Relaxed surfaces of AlHf3B4 (P-6m2)

Miller indices refer to the conventional cell with roughly a = 3.2 Å, c = 11.2 Å. A slab's termination, or an adsorbate's site, needn't be the most stable one. Unless it was free, the lattice is the bulk crystal's, which may come from another functional.

A (0001) slab with Hf beyond the crystal's formula (AlB4Hf4), relaxed in r2SCAN:
9
Lattice="3.1457 0 0 -1.5729 2.7243 0 0 0 26.5573" pbc="T T F"
Hf 0 0 7.546
B 1.573 0.908 9.231
B 0 1.816 9.218
Hf 0 0 10.912
Al 0 1.816 13.279
Hf 0 0 15.646
B 1.573 0.908 17.326
B 0 1.816 17.339
Hf 0 0 19.011

A (0001) slab with B4Hf3 beyond the crystal's formula (AlB8Hf6), relaxed in r2SCAN:
15
Lattice="3.1457 0 0 -1.5729 2.7243 0 0 0 33.4177" pbc="T T F"
Hf 0 0 7.511
B 1.573 0.908 9.189
B 0 1.816 9.187
Hf 0 0 10.937
B 1.573 0.908 12.686
B 0 1.816 12.674
Hf 0 0 14.36
Al 0 1.816 16.709
Hf 0 0 19.057
B 1.573 0.908 20.732
B 0 1.816 20.744
Hf 0 0 22.481
B 1.573 0.908 24.229
B 0 1.816 24.231
Hf 0 0 25.907

A (0001) slab with Al beyond the crystal's formula (Al2B4Hf3), relaxed in r2SCAN:
9
Lattice="3.1457 0 0 -1.5729 2.7243 0 0 0 26.5573" pbc="T T F"
Al 0 1.816 7.549
Hf 0 0 9.851
B 1.573 0.908 11.531
B 0 1.816 11.538
Hf 0 0 13.279
B 1.573 0.908 15.027
B 0 1.816 15.019
Hf 0 0 16.707
Al 0 1.816 19.009
